Relaxed point defects in Cu2GeS3 (Imm2)

Each is one defect in a periodic cell, named by the atoms that it adds and removes. Nearby atoms may have rearranged, and its site needn't be the most stable one. Unless it was free, the lattice is the bulk crystal's, which may come from another functional.

One S vacancy (Cu18Ge9S26), relaxed in r2SCAN:
53
Lattice="0 -11.1049 0 -5.6226 -5.5525 7.9149 0 22.2099 -15.8298" pbc="T T T"
Ge 0 11.105 -15.612
S 0 9.223 -14.416
S 0 12.987 -14.416
Ge -1.61 16.657 -13.315
Cu -1.888 13.027 -13.136
Cu -1.888 20.288 -13.136
S -1.911 14.874 -11.852
S -1.911 18.44 -11.852
S -1.876 11.105 -11.812
Cu 0 7.407 -10.66
Cu 0 14.803 -10.66
Cu -3.737 7.392 -10.521
Cu -3.737 14.817 -10.521
Ge -3.737 11.105 -10.376
Ge 0 11.105 -10.376
S 0 1.893 -9.233
S 0 5.552 -9.195
S -3.685 9.248 -9.16
S 0 9.212 -9.233
S -3.685 12.962 -9.16
S -3.745 5.552 -9.144
Cu -1.805 1.841 -7.866
Cu -1.805 9.264 -7.866
Ge -1.849 5.552 -7.736
S -1.808 0 -6.502
S -1.875 3.688 -6.531
S -1.875 7.417 -6.531
Ge -4.013 11.105 -5.4
Cu 0 -3.676 -5.251
Cu 0 3.676 -5.251
Cu -3.735 3.631 -5.222
Cu -3.735 7.474 -5.222
Ge 0 0 -5.131
S 0 -5.552 -3.877
S 0 -1.855 -3.886
S -3.711 -1.783 -3.937
S -3.711 1.783 -3.937
S 0 1.855 -3.886
S -3.747 5.552 -3.897
Cu -1.885 -1.84 -2.607
Cu -1.885 1.84 -2.607
Ge -1.886 -5.552 -2.461
S -1.938 -7.409 -1.245
S -1.938 -3.695 -1.245
S -1.877 0 -1.229
Cu 0 -7.767 -0.278
Cu 0 -3.338 -0.278
Cu -3.817 -7.394 0.049
Cu -3.817 -3.711 0.049
Ge -3.773 0 0.179
S -3.748 -9.24 1.384
S -3.815 -5.552 1.413
S -3.748 -1.865 1.384

One S vacancy (Cu18Ge9S26, charge -2), loosely relaxed in r2SCAN:
53
Lattice="0 -11.1049 0 -5.6226 -5.5525 -7.9149 5.6226 -5.5525 -7.9149" pbc="T T T"
Ge -0.009 -11.124 -15.611
S 0.021 -20.323 -14.442
S 0.025 -12.999 -14.423
Ge -1.598 -16.674 -13.35
Ge 1.599 -16.68 -13.335
Cu -1.89 -20.301 -13.151
Cu 1.871 -20.298 -13.143
Cu -1.887 -13.018 -13.112
Cu 1.872 -13.022 -13.103
S -1.916 -18.428 -11.864
S 1.894 -18.432 -11.852
S -1.909 -14.879 -11.856
S 1.887 -14.882 -11.85
S -1.86 -11.075 -11.819
S 1.883 -11.077 -11.825
Cu -0.033 -18.473 -10.626
Cu -0.03 -14.842 -10.642
Cu 3.704 -14.847 -10.553
Cu 3.718 -18.454 -10.519
Cu -3.737 -14.838 -10.524
Cu -3.747 -7.385 -10.49
Ge -3.731 -11.124 -10.379
Ge 0.001 -11.111 -10.372
Ge 3.732 -11.117 -10.383
S 0.002 -9.203 -9.253
S -0.007 -16.621 -9.19
S 3.758 -16.626 -9.156
S -3.665 -12.974 -9.158
S 0.007 -12.996 -9.239
S 3.691 -12.967 -9.176
S -3.674 -9.254 -9.165
S 3.68 -9.247 -9.191
S -3.75 -16.634 -9.136
Cu 1.788 -12.959 -7.855
Cu -1.814 -9.282 -7.871
Cu 1.79 -9.279 -7.882
Cu -1.802 -12.956 -7.844
Ge 1.854 -5.582 -7.753
Ge -1.866 -5.58 -7.738
S 1.895 -14.806 -6.55
S -1.857 -14.805 -6.536
S -1.759 -11.096 -6.511
S 1.793 -11.096 -6.52
S -1.854 -7.426 -6.52
S 1.901 -7.427 -6.533
Cu -0.001 -14.782 -5.265
Cu 0.001 -7.42 -5.223
Ge 0.011 -11.113 -5.137
S 0.011 -12.948 -3.881
S 0.007 -9.253 -3.88
S 0.027 -5.514 -3.88
Cu 0 -7.757 -0.303
Cu -0.01 -3.324 -0.324

One S vacancy (Cu18Ge9S26), relaxed in HSE06:
53
Lattice="0 -11.1049 0 -5.6226 -5.5525 -7.9149 5.6226 -5.5525 -7.9149" pbc="T T T"
Ge 0.009 -10.811 -15.336
S -0.011 -12.93 -14.604
S 0.009 -16.637 -14.377
Cu 1.8 -12.994 -13.287
Ge -1.9 -16.664 -13.017
Ge 1.906 -16.663 -13.009
S -1.887 -14.815 -11.872
S 1.889 -14.808 -11.877
S -1.82 -18.506 -11.835
S 1.883 -18.497 -11.825
S 1.864 -11.165 -11.795
S -1.86 -11.145 -11.81
Cu -0.016 -14.834 -10.604
Cu -3.724 -7.405 -10.551
Cu 3.731 -14.892 -10.55
Cu 0.014 -7.414 -10.505
Cu 3.761 -7.391 -10.513
Ge -3.757 -11.132 -10.411
Ge -0.008 -11.118 -10.385
Ge 3.746 -11.119 -10.403
S 0.01 -16.63 -9.158
S -3.735 -12.981 -9.24
S 0.001 -12.967 -9.239
S 3.732 -12.973 -9.246
S -3.734 -9.286 -9.246
S 0.008 -9.279 -9.212
S 3.754 -9.277 -9.23
S -3.742 -16.688 -9.121
S 3.76 -16.657 -9.095
Cu -1.884 -12.935 -7.929
Cu 1.848 -12.935 -7.928
Cu -1.896 -9.271 -7.928
Cu 1.871 -9.262 -7.924
Ge -1.905 -5.597 -7.814
Ge 1.903 -5.586 -7.801
S -1.891 -14.822 -6.654
S 1.88 -14.813 -6.639
S -1.864 -7.401 -6.584
S 1.865 -7.395 -6.576
S -1.86 -11.093 -6.504
S 1.876 -11.091 -6.508
Cu 3.782 -7.446 -5.353
Cu -0.03 -14.823 -5.338
Cu -0.02 -7.419 -5.273
Ge 0.002 -11.122 -5.088
Cu 3.409 -3.715 -5.056
Cu -3.397 -3.729 -5.037
S 0.021 -12.971 -3.942
S 0.002 -9.271 -3.934
S -0.002 -5.534 -3.895
Cu 1.856 -9.348 -2.629
Cu -0.01 -6.979 -0.223
Cu -0.002 -3.756 -0.038

One Cu vacancy (Cu47Ge24S72, charge -1), relaxed in r2SCAN:
143
Lattice="0 11.1049 10.5532 0 11.1049 -10.5532 -11.2452 0 10.5532" pbc="T T T"
Ge 0 11.116 -10.345
S -1.875 11.116 -6.562
Cu 0.001 7.385 -5.274
Cu -0.003 14.815 -5.291
Ge -3.742 11.101 -5.12
Ge 0 11.104 -5.127
S 0.001 5.556 -3.904
S -3.749 9.237 -3.927
S -0.003 9.239 -3.932
S -3.753 12.964 -3.921
S -0.001 12.969 -3.93
S -0.002 16.647 -3.91
Cu -1.879 9.238 -2.639
Cu -5.62 9.266 -2.634
Cu -5.63 12.939 -2.637
Cu -1.877 12.954 -2.639
Ge -1.88 16.651 -2.48
Ge -1.868 5.504 -2.448
S -5.617 7.413 -1.286
S -1.866 7.402 -1.294
S -9.38 11.094 -1.266
S -5.624 11.101 -1.267
S -1.875 11.098 -1.274
S -5.64 14.787 -1.282
S -1.881 14.787 -1.284
S -1.877 18.513 -1.283
S -1.779 3.7 -1.247
Cu -3.68 3.694 -0.052
Cu -7.496 7.401 0.001
Cu -3.735 7.403 0
Cu -3.754 14.803 -0.003
Cu -0.009 14.81 0.006
Cu -0.001 18.481 0.001
Ge -7.516 11.108 0.159
Ge -3.749 11.1 0.16
Ge -0.001 11.088 0.162
S 0 1.897 1.278
S -0.002 9.218 1.347
S -7.5 12.973 1.346
S -3.728 5.542 1.359
S -0.001 5.502 1.373
S -7.498 9.239 1.351
S -3.749 9.237 1.354
S -3.749 12.966 1.354
S 0.001 12.96 1.352
S -0.004 16.646 1.376
S -3.76 16.653 1.369
S -0.002 20.319 1.351
Cu -1.83 1.853 2.591
Cu -1.876 9.242 2.638
Cu -9.37 9.251 2.639
Cu -5.623 9.27 2.638
Cu -5.629 12.939 2.634
Cu -9.413 12.956 2.59
Cu -1.877 12.954 2.641
Cu -1.878 20.354 2.64
Ge -5.598 5.547 2.793
Ge -1.831 5.552 2.784
Ge -5.651 16.652 2.795
Ge -1.885 16.652 2.805
S -5.624 3.681 3.988
S -1.876 3.683 3.976
S -9.37 7.414 3.994
S -5.619 7.416 3.984
S -1.875 7.409 3.996
S -9.371 11.117 3.99
S -5.623 11.104 4.01
S -1.877 11.097 4.007
S -9.372 14.788 3.977
S -5.626 14.786 3.989
S -1.873 14.786 3.996
S -5.625 18.521 3.986
S -1.876 18.518 3.996
Cu -7.503 3.691 5.282
Cu -3.74 3.694 5.272
Cu -7.495 7.402 5.274
Cu -3.748 7.399 5.278
Cu -7.507 14.8 5.275
Cu -3.744 14.797 5.281
Cu -0.002 14.812 5.297
Cu -7.498 18.504 5.28
Cu -3.752 18.503 5.278
Ge -7.507 11.101 5.435
Ge -3.747 11.106 5.447
Ge -0.001 11.103 5.447
S -7.516 1.861 6.647
S -3.751 5.546 6.64
S -7.501 5.552 6.64
S -7.5 9.235 6.627
S -3.754 9.237 6.632
S -0.003 9.231 6.63
S -7.493 12.964 6.633
S -3.734 12.968 6.646
S -0.001 12.967 6.64
S -7.496 16.651 6.645
S -3.745 16.655 6.642
S -7.495 20.341 6.632
Cu -9.369 9.238 7.913
Cu -1.881 9.246 7.917
Cu -5.633 9.262 7.918
Cu -5.617 12.94 7.919
Cu -9.373 12.95 7.915
Cu -9.367 20.35 7.916
Cu -9.386 1.883 7.963
Cu -1.866 12.993 7.955
Ge -9.376 5.502 8.104
Ge -5.639 5.542 8.072
Ge -5.607 16.648 8.075
Ge -9.37 16.65 8.075
S -9.463 3.701 9.308
S -9.376 7.401 9.257
S -5.628 7.412 9.265
S -9.371 11.098 9.279
S -5.621 11.101 9.286
S -1.866 11.095 9.288
S -9.374 14.787 9.271
S -5.609 14.788 9.274
S -9.371 18.514 9.271
Cu -7.559 3.699 10.508
Cu -7.496 14.8 10.55
Cu -11.243 7.346 10.569
Cu -7.51 7.404 10.554
Cu -3.754 7.396 10.554
Ge -7.496 11.1 10.713
Ge -3.73 11.106 10.712
S -7.518 5.544 11.914
S -7.498 9.236 11.907
S -3.75 9.238 11.903
S -7.493 12.965 11.907
S -3.743 12.972 11.896
S -7.489 16.652 11.921
Cu -9.37 9.244 13.192
Cu -5.626 9.268 13.192
Cu -5.61 12.939 13.186
Cu -9.368 12.953 13.193
Ge -9.416 5.551 13.338
Ge -9.365 16.652 13.356
S -9.37 7.409 14.548
S -9.375 14.787 14.548
S -9.371 11.099 14.559
S -5.623 11.105 14.562
Cu -11.244 7.381 15.83
Ge -7.5 11.106 16

One Cu vacancy (Cu17Ge9S27, charge -1), relaxed in HSE06:
53
Lattice="0 -11.1049 0 -5.6226 -5.5525 -7.9149 5.6226 -5.5525 -7.9149" pbc="T T T"
Ge -0.007 -11.104 -15.62
S -0.007 -20.302 -14.617
S 0.012 -12.982 -14.505
S -0.001 -16.693 -14.399
Cu 1.797 -20.369 -13.255
Cu -1.873 -12.956 -13.184
Cu 1.86 -12.957 -13.182
Ge -1.85 -16.653 -13.022
Ge 1.84 -16.656 -13.021
S -1.871 -18.501 -11.864
S 1.882 -18.505 -11.864
S -1.881 -14.806 -11.839
S 1.893 -14.809 -11.837
S -1.859 -11.067 -11.801
S 1.88 -11.075 -11.794
Cu -0.012 -14.802 -10.561
Cu -0.012 -7.407 -10.56
Cu 3.734 -7.418 -10.554
Cu 3.737 -14.78 -10.508
Ge -3.754 -11.155 -10.379
Ge 3.751 -11.167 -10.358
Ge 0.002 -11.11 -10.41
S -3.828 -12.939 -9.191
S 0.017 -12.927 -9.207
S -3.756 -9.278 -9.234
S 0.002 -9.264 -9.226
S 3.755 -9.277 -9.233
S -3.746 -16.656 -9.142
S 3.75 -16.658 -9.14
S 0.004 -16.638 -9.146
S 3.893 -12.94 -9.148
Cu -1.934 -12.953 -7.962
Cu 1.936 -12.956 -7.972
Cu -1.902 -9.275 -7.938
Cu 1.865 -9.277 -7.933
Cu 5.601 -9.336 -7.908
Ge -1.888 -5.56 -7.753
Ge 1.878 -5.562 -7.751
S -1.881 -14.808 -6.596
S 1.88 -14.806 -6.597
S -1.864 -7.399 -6.583
S 1.884 -7.4 -6.58
S -1.877 -11.091 -6.505
S 1.881 -11.09 -6.501
Cu -0.021 -14.818 -5.307
Cu 3.783 -14.81 -5.345
Cu -0.01 -7.401 -5.264
Ge -0.006 -11.104 -5.107
S 0.006 -12.95 -3.947
S 0.002 -9.259 -3.932
S 0 -5.524 -3.877
Cu 1.853 -9.241 -2.609
Cu 1.865 -1.865 -2.638

One Cu vacancy (Cu17Ge9S27, atomic moments summing to 0.9 μB), loosely relaxed in HSE06:
53
Lattice="0 -11.1049 0 -5.6226 -5.5525 -7.9149 5.6226 -5.5525 -7.9149" pbc="T T T"
Ge -0.014 -11.11 -15.619
S -0.011 -20.316 -14.61
S 0.018 -12.978 -14.49
S -0.01 -16.697 -14.407
Cu 1.802 -20.36 -13.265
Cu -1.865 -12.961 -13.182
Cu 1.872 -12.961 -13.181
Ge -1.844 -16.631 -13.02
Ge 1.821 -16.634 -13.019
S -1.872 -18.5 -11.864
S 1.884 -18.503 -11.867
S -1.887 -14.8 -11.828
S 1.898 -14.801 -11.827
S -1.872 -11.063 -11.805
S 1.869 -11.069 -11.796
Cu -0.011 -14.803 -10.563
Cu -0.004 -7.422 -10.576
Cu 3.74 -14.77 -10.504
Ge -3.758 -11.164 -10.38
Ge 3.739 -11.175 -10.36
Ge -0.01 -11.122 -10.408
S -3.819 -12.934 -9.191
S 0.022 -12.938 -9.205
S -3.753 -9.28 -9.231
S 0.007 -9.263 -9.227
S 3.759 -9.278 -9.23
S -3.758 -16.659 -9.141
S 3.744 -16.661 -9.143
S -0.004 -16.643 -9.146
S 3.891 -12.933 -9.144
Cu -1.923 -12.963 -7.976
Cu 1.941 -12.967 -7.981
Cu -1.895 -9.263 -7.942
Cu 1.871 -9.263 -7.935
Cu 5.607 -9.311 -7.911
Ge -1.893 -5.571 -7.745
Ge 1.874 -5.57 -7.745
S -1.882 -14.809 -6.594
S 1.88 -14.808 -6.593
S -1.857 -7.411 -6.571
S 1.891 -7.408 -6.567
S -1.9 -11.099 -6.504
S 1.89 -11.098 -6.499
Cu -0.016 -14.806 -5.316
Cu 3.786 -14.8 -5.349
Cu 0.001 -7.405 -5.26
Ge -0.014 -11.089 -5.116
S 0.008 -12.945 -3.946
S 0.002 -9.26 -3.925
S -0.007 -5.515 -3.879
Cu -1.881 -1.884 -2.654
Cu 1.851 -9.234 -2.605
Cu 1.872 -1.882 -2.649

Ge in place of one Cu atom (Cu17Ge10S27, charge +3), loosely relaxed in r2SCAN:
54
Lattice="0 -11.1049 0 -5.6226 -5.5525 -7.9149 5.6226 -5.5525 -7.9149" pbc="T T T"
Ge -0.014 -11.216 -15.776
S -0.02 -20.371 -14.486
S 0.038 -16.635 -14.467
S 0.022 -12.975 -14.449
Cu 1.828 -9.296 -13.196
Ge -1.989 -16.683 -12.974
Ge 1.981 -16.715 -13
S 1.865 -14.813 -11.853
S 1.871 -18.56 -11.824
S -1.845 -18.531 -11.803
S -1.865 -14.785 -11.83
S -1.851 -11.089 -11.83
S 1.9 -11.116 -11.812
Cu -0.013 -14.822 -10.563
Cu 3.727 -14.804 -10.576
Cu 3.736 -7.406 -10.555
Ge -3.752 -11.015 -10.469
Ge 3.776 -11.006 -10.451
Cu -0.003 -7.404 -10.504
Ge 0.006 -11.114 -10.36
S -3.749 -16.627 -9.202
S 0.011 -16.629 -9.167
S 3.739 -16.634 -9.202
S -3.645 -12.971 -9.236
S 0.034 -12.996 -9.198
S 3.713 -12.962 -9.208
S -3.723 -9.218 -9.196
S 0.016 -9.238 -9.194
S 3.76 -9.21 -9.18
Ge -5.587 -12.973 -7.957
Cu -1.835 -12.987 -7.882
Cu 1.848 -12.973 -7.87
Cu -1.875 -9.257 -7.934
Cu 1.856 -9.253 -7.927
Ge -1.87 -5.587 -7.758
Ge 1.854 -5.59 -7.743
S -1.893 -14.815 -6.565
S 1.882 -14.808 -6.562
S -1.836 -11.083 -6.557
S -1.866 -7.429 -6.564
S 1.892 -7.434 -6.551
S 1.858 -11.07 -6.543
Cu -0.03 -14.796 -5.321
Cu 3.712 -14.782 -5.254
Cu -3.74 -7.427 -5.269
Cu -0.012 -7.404 -5.294
Cu 3.739 -7.416 -5.272
Ge -0.009 -11.123 -5.105
S 0.008 -5.521 -3.955
S 0.01 -12.978 -3.926
S -0.014 -9.223 -3.942
Cu 1.831 -9.278 -2.687
Cu 1.86 -1.851 -2.634
Cu -0.001 -3.711 -0.008

Ge in place of one Cu atom (Cu17Ge10S27, charge +1), loosely relaxed in r2SCAN:
54
Lattice="0 -11.1049 0 -5.6226 -5.5525 -7.9149 5.6226 -5.5525 -7.9149" pbc="T T T"
Ge -0.037 -11.254 -15.704
S -0.036 -20.49 -14.467
S 0.019 -13.042 -14.441
S -0.131 -16.457 -14.244
Cu 1.829 -20.371 -13.212
Cu -1.876 -12.923 -13.158
Cu 1.874 -12.978 -13.149
Ge 1.835 -16.642 -12.965
Ge -1.987 -16.581 -12.905
S -1.789 -10.989 -11.886
S -1.894 -18.49 -11.803
S 1.836 -18.53 -11.835
S 1.887 -14.775 -11.761
S 1.94 -11.092 -11.807
S -1.93 -14.711 -11.748
Cu 3.701 -7.425 -10.568
Cu -0.038 -14.763 -10.535
Cu 3.751 -14.813 -10.497
Ge -3.683 -11.106 -10.543
Cu -0.039 -7.376 -10.512
Ge 0.042 -11.094 -10.382
Ge 3.809 -11.1 -10.409
S -3.422 -13.083 -9.573
S -3.793 -16.713 -9.187
S 3.738 -16.666 -9.185
S -0.013 -16.61 -9.176
S 0.144 -12.927 -9.16
S -3.775 -9.325 -9.217
S -0.009 -9.217 -9.198
S 3.739 -9.243 -9.209
S 3.936 -12.959 -9.141
Cu -1.918 -9.272 -7.952
Cu -1.824 -12.954 -7.948
Cu 2.015 -12.927 -7.862
Cu 5.582 -9.305 -7.947
Cu 1.838 -9.249 -7.928
Ge -5.133 -12.894 -7.816
Ge -1.901 -5.59 -7.768
Ge 1.85 -5.578 -7.755
S -1.913 -14.794 -6.611
S 1.847 -14.784 -6.59
S -1.943 -11.101 -6.568
S -1.883 -7.437 -6.573
S 1.86 -11.048 -6.517
S 1.901 -7.419 -6.55
Cu -0.068 -14.804 -5.336
Cu 3.672 -14.703 -5.326
Cu -0.019 -7.409 -5.306
Ge -0.066 -11.154 -5.164
S -0.079 -9.262 -3.998
S 0.018 -5.527 -3.969
S -0.032 -12.992 -3.945
Cu 1.718 -9.494 -2.746
Cu 1.811 -1.93 -2.639

Ge in place of one Cu atom (Cu17Ge10S27, charge +3), loosely relaxed in HSE06:
54
Lattice="0 -11.1049 0 -5.6226 -5.5525 -7.9149 5.6226 -5.5525 -7.9149" pbc="T T T"
Cu 0.002 -14.789 -15.823
Ge -0.003 -11.186 -15.804
S 0.002 -20.349 -14.524
S 0.033 -16.658 -14.453
S 0.013 -12.899 -14.464
Cu 1.86 -9.305 -13.177
Ge -2.032 -16.697 -12.953
Ge 2.018 -16.713 -12.98
S -1.854 -14.813 -11.872
S 1.852 -14.826 -11.887
S -1.838 -18.529 -11.829
S 1.876 -18.543 -11.84
S -1.875 -11.119 -11.769
S 1.889 -11.134 -11.762
Cu -0.015 -14.855 -10.564
Cu 0.003 -7.395 -10.518
Ge -3.765 -10.979 -10.446
Ge 3.77 -10.975 -10.445
Ge -0.005 -11.119 -10.331
S -3.73 -16.636 -9.176
S 3.735 -16.629 -9.174
S 0.015 -12.99 -9.219
S -3.716 -12.928 -9.221
S 3.751 -12.927 -9.218
S 0.016 -9.254 -9.215
S -3.726 -9.209 -9.198
S 3.762 -9.213 -9.188
S 0.008 -16.643 -9.137
Cu -1.841 -12.993 -7.887
Cu 1.837 -12.987 -7.88
Cu -1.863 -9.269 -7.929
Cu 1.855 -9.266 -7.924
Ge -1.856 -5.586 -7.742
Ge 1.851 -5.586 -7.735
S -1.889 -14.839 -6.576
S 1.893 -14.835 -6.578
S -1.861 -7.418 -6.584
S 1.886 -7.417 -6.578
S -1.832 -11.095 -6.521
S 1.848 -11.092 -6.517
Cu -0.016 -14.799 -5.328
Cu -3.731 -7.421 -5.297
Cu -0.006 -7.411 -5.308
Cu 3.726 -7.412 -5.289
Cu 3.71 -3.714 -5.251
Ge -0.005 -11.12 -5.093
S -0.007 -9.242 -3.96
S 0.012 -12.964 -3.948
S 0.002 -5.522 -3.906
Cu -1.875 -12.949 -2.653
Cu 1.867 -12.949 -2.66
Cu -1.897 -9.276 -2.684
Cu 1.845 -9.3 -2.692
Ge 0.018 -7.39 -0.024

Ge in place of one Cu atom (Cu17Ge10S27, charge +1), relaxed in HSE06:
54
Lattice="0 -11.1049 0 -5.6226 -5.5525 -7.9149 5.6226 -5.5525 -7.9149" pbc="T T T"
Ge -0.039 -11.251 -15.693
S -0.038 -20.491 -14.506
S 0.014 -13.029 -14.461
S -0.132 -16.444 -14.214
Cu 1.877 -12.975 -13.166
Cu -1.876 -12.93 -13.163
Cu 1.831 -9.28 -13.213
Ge 1.837 -16.625 -12.954
Ge -1.994 -16.562 -12.889
S 1.824 -18.509 -11.865
S -1.777 -11 -11.851
S -1.902 -18.462 -11.819
S 1.885 -14.784 -11.773
S 1.947 -11.102 -11.766
S -1.948 -14.718 -11.745
Cu 3.694 -7.426 -10.586
Cu -0.04 -18.482 -10.525
Cu -0.041 -14.771 -10.533
Cu 3.756 -14.817 -10.49
Ge -3.681 -11.1 -10.54
Ge 0.048 -11.085 -10.37
Ge 3.826 -11.086 -10.392
S -3.45 -13.078 -9.602
S 3.734 -16.677 -9.152
S 0.133 -12.908 -9.182
S -3.767 -9.353 -9.234
S 3.74 -9.254 -9.22
S -0.002 -9.236 -9.213
S -3.795 -16.729 -9.144
S -0.012 -16.619 -9.139
S 3.978 -12.931 -9.142
Cu -1.832 -12.952 -7.969
Cu -1.906 -9.287 -7.951
Cu 5.592 -9.306 -7.953
Cu 2.022 -12.924 -7.888
Cu 1.844 -9.261 -7.919
Ge -5.117 -12.872 -7.812
Ge -1.894 -5.58 -7.758
Ge 1.853 -5.571 -7.741
S -1.919 -14.809 -6.632
S 1.85 -14.801 -6.609
S -1.885 -7.419 -6.599
S 1.9 -7.4 -6.566
S -1.956 -11.109 -6.528
S 1.852 -11.058 -6.478
Cu -0.065 -14.806 -5.345
Cu 3.679 -14.703 -5.321
Cu -0.019 -7.412 -5.323
Ge -0.071 -11.149 -5.149
S -0.038 -12.975 -3.962
S -0.089 -9.279 -4.018
S 0.018 -5.531 -3.938
Cu 1.705 -9.521 -2.741
Cu 1.809 -1.935 -2.647

One Ge vacancy (Cu18Ge8S27, charge -4), loosely relaxed in r2SCAN:
53
Lattice="0 -11.1049 0 -5.6226 -5.5525 -7.9149 5.6226 -5.5525 -7.9149" pbc="T T T"
Cu -0.025 -14.695 -15.761
Cu 0.031 -18.547 -15.595
S -0.042 -20.476 -14.582
S -0.016 -12.802 -14.638
S 0.055 -16.577 -14.459
Cu -1.809 -20.328 -13.271
Cu 1.731 -20.332 -13.321
Cu -1.738 -12.951 -13.237
Cu 1.688 -12.947 -13.244
Ge -1.849 -16.674 -13.04
Ge 1.865 -16.668 -13.022
S -1.883 -18.532 -11.851
S 1.896 -18.539 -11.857
S -1.883 -14.781 -11.882
S 1.887 -14.776 -11.87
S -1.856 -11.053 -11.871
S 1.814 -11.05 -11.918
Cu -0.009 -18.511 -10.57
Cu -0.023 -14.826 -10.591
Cu 3.7 -14.855 -10.496
Cu -3.74 -14.848 -10.53
Ge -0.006 -11.126 -10.482
Cu -3.738 -7.372 -10.503
Cu 3.696 -7.391 -10.48
Ge 3.688 -11.169 -10.377
Ge -3.727 -11.146 -10.384
S -3.669 -16.649 -9.168
S 0.012 -16.646 -9.181
S -3.749 -12.991 -9.168
S 0.03 -12.958 -9.219
S -3.751 -9.251 -9.205
S 0.016 -9.267 -9.227
S 3.79 -9.269 -9.187
S 3.686 -16.666 -9.134
S 3.849 -12.998 -9.125
Cu -1.876 -12.982 -7.894
Cu 1.894 -12.988 -7.908
Cu -1.894 -9.244 -7.923
Cu 1.87 -9.244 -7.923
Ge -1.948 -5.583 -7.849
Ge 1.943 -5.581 -7.838
S -1.867 -14.835 -6.569
S 1.859 -14.831 -6.562
S -1.87 -7.395 -6.554
S -1.846 -11.086 -6.525
S 1.897 -11.089 -6.526
S 1.883 -7.398 -6.542
Cu -0.026 -3.747 -5.26
Cu -0.014 -7.411 -5.249
Ge 0.002 -11.131 -5.085
S -0.002 -12.985 -3.883
S -0.005 -9.254 -3.894
S 0.01 -5.556 -3.857

One Ge vacancy (Cu18Ge8S27, charge -2, atomic moments summing to 1.7 μB), loosely relaxed in r2SCAN:
53
Lattice="0 -11.1049 0 -5.6226 -5.5525 -7.9149 5.6226 -5.5525 -7.9149" pbc="T T T"
Cu 0.014 -14.69 -15.755
Cu 0.008 -18.579 -15.678
S -0.039 -20.416 -14.489
S 0 -16.613 -14.482
S -0.058 -12.846 -14.548
Cu 1.773 -20.329 -13.302
Cu 1.732 -12.999 -13.303
Cu -1.848 -12.962 -13.22
Ge -1.871 -16.665 -13.05
Ge 1.874 -16.664 -13.026
S -1.847 -18.533 -11.864
S 1.914 -18.535 -11.861
S -1.857 -14.782 -11.865
S 1.899 -14.783 -11.861
S 1.858 -11.071 -11.873
S -1.888 -11.052 -11.822
Cu 0.017 -18.507 -10.575
Cu 0.001 -14.826 -10.575
Cu -3.695 -18.48 -10.524
Cu -3.725 -14.861 -10.519
Cu 3.726 -14.856 -10.51
Cu 3.724 -7.376 -10.496
Ge -3.772 -11.145 -10.368
Ge 0.004 -11.122 -10.441
Ge 3.704 -11.147 -10.369
S -3.686 -16.663 -9.161
S 0.005 -16.649 -9.184
S -3.745 -12.993 -9.169
S 0.016 -12.964 -9.21
S 3.805 -12.993 -9.162
S -3.748 -9.244 -9.201
S 0.009 -9.248 -9.225
S 3.786 -9.25 -9.195
S 3.704 -16.654 -9.135
Cu -1.875 -12.983 -7.89
Cu 1.88 -12.98 -7.909
Cu 1.873 -9.252 -7.945
Cu -1.883 -9.239 -7.927
Ge -1.943 -5.573 -7.852
Ge 1.944 -5.563 -7.86
S -1.863 -14.831 -6.569
S 1.847 -14.821 -6.575
S -1.874 -7.397 -6.553
S 1.869 -7.401 -6.581
S -1.852 -11.08 -6.534
S 1.871 -11.083 -6.542
Cu 3.764 -14.791 -5.343
Cu -0.013 -7.421 -5.267
Cu -0.027 -3.739 -5.269
Ge -0.001 -11.127 -5.075
S 0.027 -12.984 -3.889
S 0.019 -9.247 -3.899
S -0.007 -5.549 -3.877

One Ge vacancy (Cu18Ge8S27, atomic moments summing to 1.7 μB), loosely relaxed in r2SCAN:
53
Lattice="0 -11.1049 0 -5.6226 -5.5525 -7.9149 5.6226 -5.5525 -7.9149" pbc="T T T"
Cu -0.009 -14.69 -15.773
Cu 0.023 -18.617 -15.705
S -0.043 -20.439 -14.499
S -0.016 -16.625 -14.5
S -0.02 -12.869 -14.533
Cu 1.754 -20.304 -13.294
Cu 1.767 -13.004 -13.286
Cu -1.815 -12.973 -13.24
Ge -1.877 -16.659 -13.061
Ge 1.874 -16.666 -13.037
S -1.835 -18.532 -11.852
S -1.852 -14.778 -11.864
S 1.895 -14.788 -11.858
S 1.915 -18.54 -11.847
S -1.902 -11.066 -11.811
S 1.862 -11.073 -11.839
Cu 0.025 -18.508 -10.57
Cu 0.002 -14.819 -10.575
Cu -3.684 -18.473 -10.529
Cu 3.74 -18.475 -10.509
Cu -3.716 -14.855 -10.523
Cu 3.729 -14.854 -10.509
Ge -3.785 -11.135 -10.37
Ge -0.005 -11.121 -10.42
Ge 3.713 -11.146 -10.367
S -3.702 -16.656 -9.169
S -0.006 -16.648 -9.183
S -3.742 -12.992 -9.167
S 0.018 -12.973 -9.199
S 3.797 -12.999 -9.162
S -3.747 -9.232 -9.197
S 0.003 -9.242 -9.21
S 3.766 -9.243 -9.197
S 3.708 -16.655 -9.133
Cu -1.866 -12.997 -7.899
Cu 1.884 -12.994 -7.909
Cu -1.889 -9.234 -7.923
Cu 1.864 -9.232 -7.934
Ge -1.952 -5.577 -7.861
Ge 1.937 -5.578 -7.867
S -1.887 -14.827 -6.563
S 1.866 -14.823 -6.572
S -1.87 -7.398 -6.557
S 1.875 -7.401 -6.561
S -1.865 -11.087 -6.538
S 1.859 -11.085 -6.545
Cu -0.032 -14.811 -5.296
Cu 3.768 -14.764 -5.335
Cu -0.012 -7.435 -5.271
Ge -0.004 -11.116 -5.084
S 0.039 -12.981 -3.891
S 0.02 -9.243 -3.892
S -0.018 -5.539 -3.889
